Relaxed structures: amorphous SiO2/HfO2 with an oxide layer of 75% W and 25% Cs

Each slab has the added oxide between SiO2 below and HfO2 above. Learned potentials melted, quenched and relaxed it. DFT then relaxed only its middle, for up to 12 steps.

A slab (Cs2Hf24O115Si24W6), relaxed in r2SCAN:
171
Lattice="10.5 0 0 0 10.5 0 0 0 31" pbc="T T F"
O 4.412 6.795 5.368
O 7.144 5.593 5.469
O 6.762 8.245 5.507
O 9.366 8.758 5.516
O 7.743 0.365 5.702
O 1.712 7.989 5.698
O 1.966 5.513 5.904
Si 6.051 6.814 5.883
O 9.973 4.476 5.95
Si 2.872 6.86 6.088
Si 7.913 9.271 6.096
O 7.751 3.126 6.247
Si 8.308 4.665 6.273
Si 0.274 8.526 6.336
O 5.55 1.588 6.377
Si 7.18 1.645 6.577
Si 0.908 4.649 6.809
O 0.64 10.018 6.827
O 3.124 0.401 6.928
O 1.903 3.441 7.332
Si 4.538 0.977 7.495
O 5.881 6.712 7.495
O 10.245 7.582 7.535
O 8.402 5.485 7.67
O 3.268 7.054 7.666
O 7.734 9.245 7.745
Si 1.796 0.036 7.798
O 4.245 4.676 7.87
O 7.498 1.3 8.155
O 0.429 5.288 8.242
Si 3.195 3.532 8.345
Si 4.544 6.226 8.253
Si 9.655 6.299 8.32
O 5.365 10.351 8.346
O 4.045 2.17 8.453
O 1.057 1.199 8.692
Si 6.973 10.341 8.704
O 2.264 9.379 8.844
O 2.716 3.994 9.83
O 4.84 6.478 9.815
O 9.209 6.637 9.835
Si 0.676 1.385 10.264
O 0.258 3.034 10.335
O 7.222 10.28 10.269
Si 2.459 9.086 10.398
O 2.601 7.482 10.686
Cs 7.817 3.177 10.756
O 9.9 0.668 10.939
Si 1.759 3.312 10.941
O 3.858 9.766 10.898
O 2.081 1.715 11.084
O 1.23 9.769 11.112
Si 3.997 6.794 11.161
Si 8.9 7.211 11.33
O 7.472 7.993 11.39
O 10.042 8.223 11.804
Si 7.308 9.581 11.758
O 3.849 5.394 11.943
Si 10.247 9.88 12.015
O 4.689 7.752 12.261
O 1.742 3.997 12.386
O 8.787 5.938 12.351
Si 4.44 9.363 12.358
O 5.419 2.808 12.583
O 5.937 9.962 12.553
O 8.587 10.073 12.599
Si 2.753 5.036 13.076
O 1.909 6.338 13.443
O 0.542 10.298 13.422
O 3.305 9.713 13.455
O 6.708 5.078 13.633
W 5.431 3.799 13.989
W 8.574 5.509 14.209
Si 1.877 9.847 14.249
O 9.192 3.938 14.322
O 3.64 4.396 14.297
O 10.022 6.628 14.591
Si 1.137 6.875 14.765
O 1.469 8.43 14.916
O 6.055 2.8 15.23
O 6.895 8.394 15.449
O 2.164 0.358 15.466
Cs 8.412 0.655 15.551
O 7.773 5.858 15.85
O 1.675 6.029 15.985
O 5.001 6.271 16.421
O 1.639 2.831 16.515
W 6.565 7.169 16.626
W 2.282 1.347 17.074
O 4.144 1.399 17.235
Hf 3.055 5.48 17.249
O 4.192 3.876 17.287
O 5.173 8.52 17.494
O 1.034 0.465 18.044
O 7.408 7.449 18.185
O 1.865 4.679 18.508
O 2.947 7.116 18.578
W 4.661 2.735 18.682
O 6.24 3.738 18.764
O 2.717 2.058 19.021
W 4.313 8.351 19.02
O 3.234 9.741 19.03
O 5.645 1.347 19.41
O 5.315 6.683 19.797
Hf 1.669 0.5 20.141
O 4.003 3.679 20.149
O 5.689 9.239 20.126
O 8.289 9.35 20.116
O 0.56 2.274 20.231
O 8.054 5.74 20.25
O 0.342 5.768 20.177
O 0.721 9.119 20.188
O 8.145 2.221 20.253
Hf 1.879 3.918 20.268
Hf 1.636 7.248 20.448
Hf 7.221 7.601 20.383
Hf 7.182 4.001 20.511
Hf 7.15 0.477 20.552
O 3.49 8.017 21.06
O 2.732 5.613 21.206
O 3.19 0.433 21.41
Hf 4.631 5.973 21.65
Hf 9.787 9.302 21.705
Hf 9.742 2.247 21.754
Hf 9.655 5.71 21.768
O 5.882 4.424 21.947
O 8.665 7.555 21.864
Hf 4.484 9.626 21.864
O 8.645 0.494 21.999
O 8.63 3.975 22.012
O 0.626 0.491 22.066
O 0.679 4.017 22.136
O 6.011 0.417 22.165
O 0.694 7.51 22.198
O 5.925 7.552 22.16
O 4.747 2.314 23.846
O 10.001 2.312 23.822
O 4.746 5.813 23.845
O 9.999 5.811 23.822
O 4.746 9.312 23.846
O 9.999 9.312 23.822
O 2.029 2.306 24.031
O 7.274 2.315 24.029
O 2.027 5.808 24.028
O 7.273 5.812 24.03
O 2.028 9.308 24.031
O 7.271 9.313 24.032
Hf 0.914 0.557 24.31
Hf 6.158 0.564 24.327
Hf 0.914 4.057 24.307
Hf 6.158 4.063 24.328
Hf 0.913 7.558 24.307
Hf 6.158 7.562 24.327
Hf 3.494 2.306 25.429
Hf 8.751 2.312 25.409
Hf 3.493 5.807 25.426
Hf 8.751 5.811 25.409
Hf 3.494 9.307 25.429
Hf 8.75 9.311 25.409
O 2.345 0.557 25.85
O 4.789 0.561 25.801
O 7.603 0.565 25.844
O 10.041 0.562 25.777
O 2.346 4.057 25.845
O 4.789 4.061 25.803
O 7.604 4.064 25.845
O 10.044 4.059 25.777
O 2.346 7.556 25.845
O 4.789 7.558 25.802
O 7.604 7.562 25.844
O 10.043 7.562 25.776

A slab (Cs2Hf24O115Si24W6), relaxed in r2SCAN:
171
Lattice="10.5 0 0 0 10.5 0 0 0 31" pbc="T T F"
O 4.008 6.889 5.394
O 0.987 2.714 5.532
O 1.86 5.415 5.52
O 1.375 8.033 5.578
O 0.278 0.039 5.724
O 5.607 4.732 5.764
O 6.736 7.254 5.779
O 9.162 8.438 5.932
Si 2.464 6.873 5.99
O 5.872 1.86 6.115
Si 5.41 6.345 6.088
Si 0.933 4.253 6.153
Si 0.179 8.973 6.231
O 9.908 4.815 6.259
Si 1.073 1.298 6.383
O 6.916 9.828 6.377
O 2.594 0.757 6.605
Si 6.163 3.413 6.581
O 7.766 3.491 6.6
Si 7.649 8.38 6.569
Si 6.219 0.589 7.112
Si 8.824 4.387 7.399
O 2.664 7.051 7.611
O 1.383 4.031 7.683
O 5.21 6.527 7.686
O 4.829 0.07 7.808
O 0.377 8.959 7.829
O 0.527 1.597 7.913
Si 3.307 0.58 8.06
O 5.564 3.476 8.082
O 8.032 5.595 8.079
O 7.292 1.156 8.224
O 7.77 8.082 8.18
Si 3.836 6.4 8.537
O 9.531 3.603 8.64
O 3.392 2.081 8.682
Si 0.557 3.048 8.662
O 3.46 4.846 8.66
Si 4.21 3.451 8.946
O 2.446 10.055 9.022
Si 7.898 6.788 9.143
Si 1.099 9.255 9.237
Si 7.098 0.733 9.838
O 4.11 7.148 9.936
O 9.288 6.75 9.957
O 1.21 7.841 10.049
O 1.15 3.334 10.15
O 6.703 6.649 10.223
O 0.281 10.273 10.184
O 5.737 10.415 10.168
O 4.573 3.497 10.487
O 8.256 10.251 10.467
O 7.019 2.108 10.724
Si 0.02 7.142 10.901
Si 5.326 7.024 11.021
Si 9.643 9.989 11.255
O 0.605 5.718 11.528
Si 1.144 4.139 11.575
Si 5.108 10.031 11.654
O 9.874 8.423 11.812
Si 4.365 4.188 11.911
O 5.56 8.403 11.855
O 4.907 5.726 11.954
O 3.619 10.293 11.964
O 2.702 4.121 12.193
Si 6.574 2.102 12.302
O 0.087 3.223 12.45
O 9.732 0.571 12.475
O 6.093 0.565 12.635
O 5.384 3.174 12.755
Si 9.577 2.09 13.093
O 7.982 2.463 13.072
Cs 2.731 1.26 14.092
Cs 7.66 8.929 14.322
O 10.062 1.974 14.64
O 5.06 5.148 15.047
O 5.096 0.627 15.998
O 7.84 1.233 16.24
O 8.48 4.069 16.311
O 2.999 3.83 16.374
Hf 9.568 2.479 16.46
W 4.334 5.172 16.603
O 3.502 6.66 16.662
O 1.885 10.171 16.79
W 6.206 1.497 16.968
O 5.869 3.281 16.986
O 1.03 2.342 17.241
O 7.508 8.112 17.151
O 0.444 4.91 17.293
O 0.189 7.889 17.489
O 6.014 5.806 17.7
O 9.922 0.224 17.755
Hf 7.545 4.283 18.05
W 0.895 9.595 18.039
W 2.41 3.137 18.099
O 5.171 8.898 18.282
W 0.105 6.245 18.377
W 6.393 7.584 18.358
O 3.504 1.807 18.453
O 8.733 2.639 18.455
O 3.76 4.504 18.57
O 8.831 5.689 18.58
O 6.113 1.071 18.727
O 2.229 8.807 19.085
O 1.648 6.157 19.323
Hf 9.441 1.139 19.654
O 1.448 3.388 19.68
O 0.72 0.146 19.815
O 6.432 3.792 19.861
O 4.796 6.962 19.946
O 7.353 7.506 19.851
Hf 4.043 8.815 20.078
O 8.404 10.099 20.087
O 10.159 7.11 20.216
Hf 4.804 1.465 20.294
Hf 4.621 5.013 20.423
O 3.262 0.291 20.643
O 5.588 9.981 20.828
O 3.784 3.058 20.931
O 8.469 1.919 21.274
Hf 1.448 6.839 21.321
O 2.952 5.403 21.455
Hf 8.61 7.208 21.521
O 8.287 5.287 21.583
O 2.804 8.398 21.632
Hf 1.617 10.245 21.61
Hf 7.336 0.004 21.696
Hf 1.95 3.568 21.671
Hf 7.319 3.623 21.743
O 1.013 1.687 22.032
O 5.974 1.751 21.973
O 0.573 5.125 22.041
O 0.296 8.655 22.029
O 5.704 4.924 22.078
O 7.526 8.662 22.312
O 9.285 3.43 23.643
O 9.289 6.932 23.64
O 9.285 10.441 23.64
O 4.035 3.427 23.654
O 4.035 6.926 23.654
O 4.031 10.434 23.655
O 1.317 3.431 23.846
O 6.563 3.428 23.848
O 1.317 6.928 23.842
O 6.563 6.931 23.841
O 1.314 10.432 23.847
O 6.561 10.431 23.842
Hf 0.201 1.683 24.128
Hf 5.446 1.68 24.138
Hf 0.202 5.179 24.125
Hf 5.45 5.179 24.135
Hf 0.204 8.68 24.124
Hf 5.449 8.68 24.135
Hf 2.787 3.428 25.24
Hf 8.04 3.429 25.231
Hf 2.786 6.926 25.238
Hf 8.039 6.931 25.225
Hf 2.785 10.43 25.241
Hf 8.038 10.431 25.227
O 4.082 1.679 25.616
O 9.334 1.683 25.603
O 4.083 5.175 25.611
O 9.334 5.181 25.596
O 4.084 8.678 25.611
O 9.336 8.683 25.593
O 1.639 1.681 25.661
O 6.893 1.678 25.66
O 1.639 5.18 25.662
O 6.894 5.183 25.656
O 1.641 8.677 25.656
O 6.895 8.682 25.654

A slab (Cs2Hf24O115Si24W6), relaxed in r2SCAN:
171
Lattice="10.5 0 0 0 10.5 0 0 0 31" pbc="T T F"
O 7.545 0.778 5.317
O 10.329 0.141 5.433
O 1.851 8.677 5.545
O 4.796 1.503 5.661
O 2.276 0.732 5.811
O 6.737 3.185 5.829
O 2.401 5.958 5.763
Si 8.825 0.057 6.045
O 4.416 7.71 6.046
O 8.548 8.969 6.04
Si 6.364 1.635 6.074
Si 1.202 10.078 6.138
O 6.147 5.694 6.241
Si 2.773 7.508 6.198
O 2.776 3.269 6.321
Si 3.366 1.736 6.428
Si 2.027 4.667 6.731
O 0.393 4.509 6.777
Si 6.69 4.343 6.941
O 9.346 6.672 6.982
Si 5.548 6.995 7.002
Si 8.456 7.984 7.306
O 8.212 4.478 7.484
O 6.854 7.806 7.514
O 8.913 0.657 7.578
Si 9.656 5.201 7.593
O 6.475 1.238 7.656
O 0.888 9.844 7.729
O 2.497 7.604 7.798
O 3.584 1.217 7.943
O 5.593 3.934 8.084
O 2.55 5.073 8.219
O 4.798 6.534 8.363
Si 7.773 1.135 8.64
O 9.142 8.653 8.611
Si 3.217 6.475 8.709
Si 0.05 9.358 9.031
O 10.115 5.268 9.14
O 8.29 2.526 9.304
Si 3.917 1.134 9.526
Si 5.371 3.708 9.671
O 7.408 0.218 9.921
O 5.179 2.11 9.875
O 0.896 8.317 9.953
O 4.345 10.145 10.043
O 10.235 0.089 10.054
O 2.869 6.55 10.255
O 4.05 4.291 10.351
O 6.7 4.331 10.384
O 2.658 1.603 10.463
Si 7.932 3.315 10.682
Si 10.43 5.034 10.71
O 1.438 4.482 11.027
Si 2.927 5.144 11.105
O 9.26 4.036 11.261
Si 7.294 0.645 11.5
O 10.31 6.444 11.482
Si 0.652 7.824 11.493
Si 4.569 9.794 11.639
O 7.265 2.263 11.716
Si 10.156 10.486 11.682
O 4.481 8.211 11.948
Si 2.398 1.31 12.058
O 6.021 10.376 12.099
O 8.696 0.347 12.249
O 10.263 8.963 12.192
O 0.831 0.916 12.285
O 3.377 0.062 12.436
O 1.939 7.746 12.43
O 3.498 5.676 12.519
Si 3.436 7.296 12.818
O 2.739 2.565 13.024
O 3.751 7.484 14.356
Cs 7.388 4.912 14.827
W 2.711 2.672 14.976
O 1.374 3.97 15.057
O 2.027 1.156 15.34
O 4.502 2.594 15.287
O 7.121 9.032 15.533
Cs 9.816 10.369 15.51
O 10.193 5.785 15.746
O 1.674 8.492 15.831
W 3.231 7.868 16.148
O 4.214 9.413 16.263
O 5.333 6.95 16.416
O 2.661 6.027 16.463
W 0.987 5.117 16.646
O 2.871 3.401 16.865
W 6.64 8.064 16.886
O 5.983 4.005 17.109
O 8.113 7.074 17.31
W 4.652 2.958 17.407
O 5.217 1.256 17.593
O 0.25 3.982 17.859
O 9.145 1.475 18.014
O 0.807 6.51 18.036
O 3.271 8.073 18.173
Hf 4.249 10.053 18.234
O 6.129 9.054 18.295
O 9.484 9.351 18.358
O 2.541 0.471 18.502
Hf 9.525 7.322 18.791
O 4.254 3.342 19.13
W 9.322 0.383 19.351
Hf 2.327 6.914 19.593
O 9.093 5.468 19.676
Hf 10.371 3.884 19.943
O 0.628 7.936 20.078
O 1.501 2.691 20.206
O 1.524 5.147 20.197
O 4.095 5.891 20.219
O 8.15 7.737 20.202
O 0.399 0.1 20.298
O 4.326 10.421 20.271
O 7.909 10.401 20.346
Hf 2.283 0.845 20.414
O 9.188 2.301 20.483
Hf 3.116 3.959 20.715
O 6.36 1.946 21.526
Hf 8.245 6.019 21.514
O 2.753 7.631 21.527
O 3.479 2.144 21.59
Hf 7.942 8.892 21.846
Hf 4.921 0.789 21.928
Hf 0.837 8.718 21.916
Hf 7.959 2.908 22.009
O 9.525 4.395 22.015
O 6.451 7.149 22.013
O 6.836 4.547 22.146
Hf 4.435 6.636 22.054
O 2.375 10.128 22.18
O 9.553 7.299 22.254
O 3.263 4.957 22.433
O 9.71 9.842 22.425
O 6.283 9.872 22.467
O 1.075 3.265 24.025
O 4.576 3.265 24.023
O 8.079 3.267 24.021
O 1.068 8.517 24.018
O 4.577 8.515 24.018
O 8.087 8.517 24.018
O 1.075 0.544 24.212
O 4.576 0.54 24.214
O 8.078 0.544 24.209
O 1.074 5.791 24.214
O 4.575 5.79 24.215
O 8.076 5.793 24.21
Hf 2.823 4.676 24.508
Hf 6.326 4.677 24.505
Hf 9.824 4.674 24.506
Hf 2.824 9.93 24.501
Hf 6.329 9.928 24.5
Hf 9.826 9.925 24.503
Hf 1.075 2.01 25.608
Hf 4.577 2.012 25.605
Hf 8.078 2.01 25.603
Hf 1.073 7.264 25.602
Hf 4.576 7.263 25.602
Hf 8.078 7.263 25.601
O 2.826 0.864 26.029
O 6.327 0.863 26.028
O 9.826 0.86 26.03
O 2.826 3.305 25.981
O 6.328 3.305 25.976
O 9.822 3.303 25.979
O 2.824 6.116 26.03
O 6.326 6.115 26.028
O 9.823 6.111 26.03
O 2.822 8.556 25.969
O 6.328 8.555 25.97
O 9.827 8.554 25.981

A slab (Cs2Hf24O115Si24W6), relaxed in r2SCAN:
171
Lattice="10.5 0 0 0 10.5 0 0 0 31" pbc="T T F"
O 3.939 5.173 5.413
O 6.318 6.711 5.39
O 1.421 1.264 5.644
O 8.316 8.392 5.569
O 9.181 1.003 5.71
O 1.202 4.577 5.709
O 3.978 0.631 5.845
O 0.269 9.429 5.845
O 8.992 4.563 5.907
O 10.44 6.802 5.916
O 5.67 9.144 5.877
O 6.534 1.057 6.069
Si 5.37 5.598 6.082
Si 0.126 0.5 6.228
O 6.305 4.277 6.238
Si 6.825 8.054 6.151
Si 2.709 4.539 6.301
Si 9.786 8.22 6.275
Si 10.389 5.257 6.389
Si 5.329 0.082 6.519
Si 2.78 1.459 6.513
O 3.137 3.019 6.598
Si 7.97 1.132 6.792
Si 7.769 4.099 6.897
O 8.038 2.604 7.427
O 4.993 6.322 7.482
O 2.613 5.385 7.685
O 0.086 0.824 7.84
O 7.034 8.044 7.78
O 9.595 8.329 7.891
O 8.042 10.459 7.904
O 2.591 0.856 8.014
O 10.423 5.112 8.024
O 5.168 0.045 8.142
O 7.86 4.992 8.246
Si 3.793 6.082 8.526
Si 8.206 8.943 8.469
Si 1.27 0.757 8.941
Si 9.235 4.966 9.116
O 3.312 7.441 9.252
O 4.448 5.077 9.593
O 1.181 9.836 9.709
Si 5.157 0.297 9.764
O 9.38 3.612 10.014
O 8.186 8.801 10.049
O 1.267 1.906 10.066
O 9.065 6.139 10.214
O 6.669 0.544 10.307
O 4.371 1.629 10.367
O 4.564 9.439 10.443
Si 3.719 8.083 10.702
Si 5.027 5.401 11.063
O 6.63 5.457 11.147
Si 1.124 9.415 11.279
Si 8.124 5.907 11.538
O 4.469 6.871 11.502
Si 9.227 3.276 11.607
O 2.392 8.456 11.555
O 10.3 8.583 11.641
Si 8.691 8.683 11.581
Si 1.318 1.829 11.7
Si 7.258 0.771 11.809
O 8.143 2.111 11.811
Si 4.25 2.511 11.758
O 4.452 4.125 11.864
O 1.11 0.287 12.138
O 0.154 2.815 12.214
O 2.734 2.322 12.274
O 8.117 7.335 12.28
O 8.133 10.009 12.3
O 8.797 4.666 12.354
O 5.492 2.175 12.794
O 5.975 0.8 12.858
Cs 1.465 5.901 13.586
O 3.86 8.216 14.478
O 10.207 7.399 15.3
O 10.165 2.483 15.427
O 1.751 4.041 15.838
O 4.69 3.824 15.97
O 3.079 6.154 16.113
W 3.778 7.92 16.164
O 1.556 0.868 16.687
W 0.893 2.548 16.652
O 5.455 7.589 16.719
Cs 7.617 3.765 16.925
W 3.408 4.423 16.932
O 3.617 9.615 16.922
W 10.23 7.713 17.011
O 1.633 8.102 16.998
O 8.288 8.091 16.988
O 2.626 3.047 17.834
O 10.143 6.222 18.048
Hf 1.941 9.854 18.04
O 10.373 2.736 18.125
O 10.36 9.415 18.065
W 6.885 8.001 18.189
O 5.258 2.503 18.337
O 4.102 5.327 18.385
O 5.938 9.515 18.448
O 6.761 6.231 18.677
O 8.269 8.317 19.624
O 3.037 9.037 19.599
O 1.142 0.578 19.778
O 9.111 0.895 20.005
W 5.316 2.472 20.038
O 6.492 4.096 20.005
O 9.141 4.2 19.972
O 1.152 4.378 19.998
Hf 5.191 5.734 20.041
O 6.372 0.815 20.123
Hf 10.302 5.908 20.123
O 0.667 7.797 20.08
Hf 10.328 2.551 20.206
Hf 9.986 9.558 20.154
O 5.665 7.782 20.28
Hf 4.944 9.743 20.33
O 3.91 1.15 20.483
O 4.106 3.843 20.766
O 3.42 6.289 21.068
O 8.77 6.222 21.431
Hf 2.273 7.932 21.389
Hf 2.288 0.605 21.507
Hf 7.771 4.29 21.535
Hf 2.394 4.505 21.516
Hf 7.416 7.83 21.489
Hf 7.751 0.854 21.578
O 1.313 2.503 21.814
O 8.961 2.574 21.836
O 8.74 9.491 21.771
O 6.29 5.94 21.936
O 3.535 9.48 21.936
O 0.914 9.591 21.91
O 6.343 2.546 21.994
O 1.025 6.07 21.961
O 6.242 9.597 21.978
O 2.18 0.795 23.622
O 7.43 0.796 23.624
O 2.18 4.305 23.619
O 7.431 4.301 23.623
O 2.182 7.803 23.621
O 7.431 7.802 23.623
O 4.903 0.806 23.817
O 10.152 0.806 23.817
O 4.903 4.305 23.818
O 10.152 4.305 23.816
O 4.903 7.804 23.816
O 10.154 7.804 23.817
Hf 0.766 2.557 24.106
Hf 6.017 2.555 24.11
Hf 0.769 6.055 24.104
Hf 6.018 6.056 24.107
Hf 0.769 9.555 24.105
Hf 6.019 9.555 24.106
Hf 3.433 0.802 25.206
Hf 8.683 0.802 25.208
Hf 3.432 4.304 25.206
Hf 8.683 4.304 25.208
Hf 3.432 7.803 25.206
Hf 8.684 7.803 25.207
O 2.14 2.556 25.576
O 4.58 2.554 25.634
O 7.39 2.554 25.581
O 9.831 2.556 25.633
O 2.139 6.056 25.578
O 4.58 6.054 25.631
O 7.39 6.058 25.579
O 9.832 6.053 25.632
O 2.139 9.555 25.578
O 4.58 9.554 25.63
O 7.39 9.555 25.579
O 9.831 9.554 25.63

A slab (Cs2Hf24O115Si24W6), relaxed in r2SCAN:
171
Lattice="10.5 0 0 0 10.5 0 0 0 31" pbc="T T F"
O 1.486 5.811 5.303
O 1.448 0.438 5.597
O 2.027 2.975 5.559
O 0.643 8.482 5.66
O 9.312 0.175 5.978
O 3.98 1.221 5.975
Si 1.259 4.335 6.017
O 6.756 0.891 6.14
O 10.128 4.132 6.056
Si 1.515 7.2 6.213
O 5.111 9.277 6.221
Si 0.287 9.986 6.219
Si 2.407 1.551 6.293
O 3.102 7.544 6.426
Si 5.26 0.381 6.546
Si 8.188 0.898 6.952
Si 4.492 8.036 7.104
O 7.865 5.227 7.233
O 8.543 2.497 7.279
Si 9.067 4.085 7.312
O 5.612 6.841 7.3
O 1.867 4.511 7.52
O 0.76 6.857 7.619
O 0.387 9.993 7.843
O 2.063 1.444 7.923
O 5.217 0.581 8.146
Si 6.961 6.324 8.099
O 8.077 10.421 8.298
Si 0.943 5.465 8.44
O 7.754 7.709 8.531
O 10.018 4.666 8.563
O 4.125 8.691 8.561
Si 0.948 0.635 8.844
Si 7.766 9.186 9.28
Si 4.861 9.972 9.254
O 10.278 1.674 9.406
O 6.707 5.437 9.475
O 1.757 5.749 9.806
O 6.279 9.437 9.895
O 1.152 10.182 10.125
O 0.208 7.716 10.228
O 8.52 3.53 10.344
O 3.922 10.472 10.437
O 8.892 9.423 10.45
Si 9.926 2.708 10.639
Si 7.315 4.595 10.749
Si 10.477 9.221 10.748
O 0.894 3.44 10.83
Si 1.14 6.642 10.991
O 6.074 3.766 11.44
O 2.222 1.467 11.796
O 7.983 5.705 11.753
Si 3.513 0.525 11.895
O 0.188 5.729 11.902
O 2.228 7.449 11.888
Si 1.945 3.046 12.019
O 3.418 3.755 12.019
O 9.654 2.11 12.155
O 4.763 1.501 12.318
O 0.383 9.312 12.319
Si 4.908 3.152 12.41
Si 9.295 5.737 12.727
Si 1.804 8.688 12.877
O 3.044 9.769 12.857
O 1.161 3.222 13.433
Si 10.046 2.942 13.539
O 9.257 4.362 13.562
O 9.363 7.053 13.643
O 5.273 3.496 13.954
Cs 6.879 9.439 14.236
O 1.347 8.112 14.323
Si 10.302 7.757 14.836
O 9.618 2.199 14.877
O 4.51 1.21 15.187
O 9.511 8.99 15.505
W 5.066 2.752 15.71
O 3.638 6.56 15.65
O 7.013 2.49 15.786
O 3.402 3.538 16.018
O 10.33 6.743 16.138
O 7.337 7.419 16.417
Cs 1.542 0.062 16.613
W 8.653 2.21 16.609
O 5.5 4.659 16.598
O 8.83 0.554 16.806
W 3.831 5.327 16.82
O 6.269 10.095 17.007
O 10.388 3.019 17.24
W 8.874 7.582 17.179
O 1.779 5.051 17.375
O 5.137 2.007 17.628
W 5.5 0.358 18.328
O 8.119 2.63 18.29
O 8.933 8.993 18.282
O 2.305 2.519 18.434
W 1.087 3.779 18.383
O 3.844 6.097 18.43
O 8.88 6.223 18.378
O 4 9.843 18.473
O 6.899 0.32 19.631
O 10.202 3.934 19.806
O 2.054 4.417 20.05
O 2.114 7.84 20.149
O 9.627 0.8 20.214
O 4.594 1.013 20.21
O 7.303 7.806 20.161
O 2.069 0.747 20.257
Hf 8.567 2.6 20.315
O 4.567 4.243 20.316
O 7.549 4.381 20.3
O 4.592 7.843 20.348
O 9.835 7.814 20.373
Hf 8.574 9.464 20.366
Hf 3.398 6.15 20.484
Hf 8.466 6.195 20.452
Hf 3.239 9.513 20.498
Hf 3.273 2.565 20.559
Hf 0.623 0.771 21.697
O 7.066 2.384 21.662
Hf 0.693 4.323 21.741
Hf 5.994 4.304 21.713
Hf 0.758 7.801 21.737
Hf 5.898 0.752 21.753
Hf 5.981 7.835 21.75
O 1.812 2.603 21.943
O 1.853 6.034 21.933
O 7.119 9.623 21.9
O 7.052 6.102 21.991
O 1.803 9.54 22.017
O 9.765 2.664 22.092
O 9.775 5.881 22.07
O 9.789 9.598 22.146
O 4.543 2.526 22.222
O 4.569 6.033 22.178
O 4.518 9.63 22.152
O 0.425 0.811 23.829
O 5.678 0.802 23.841
O 0.427 4.309 23.833
O 5.682 4.304 23.839
O 0.43 7.806 23.834
O 5.683 7.796 23.844
O 3.151 0.797 24.025
O 8.398 0.812 24.033
O 3.152 4.296 24.027
O 8.4 4.314 24.038
O 3.156 7.795 24.032
O 8.4 7.809 24.036
Hf 4.268 2.549 24.318
Hf 9.513 2.561 24.318
Hf 4.27 6.045 24.322
Hf 9.515 6.06 24.322
Hf 4.268 9.548 24.323
Hf 9.513 9.561 24.316
Hf 1.678 0.799 25.413
Hf 6.93 0.807 25.427
Hf 1.679 4.297 25.416
Hf 6.929 4.307 25.429
Hf 1.68 7.797 25.418
Hf 6.931 7.804 25.431
O 2.827 2.546 25.84
O 0.386 2.557 25.789
O 5.635 2.556 25.796
O 8.078 2.558 25.849
O 2.825 6.044 25.841
O 5.632 6.048 25.804
O 0.384 6.055 25.795
O 2.823 9.547 25.84
O 0.383 9.56 25.787
O 5.632 9.554 25.802
O 8.075 9.558 25.846
O 8.078 6.06 25.855
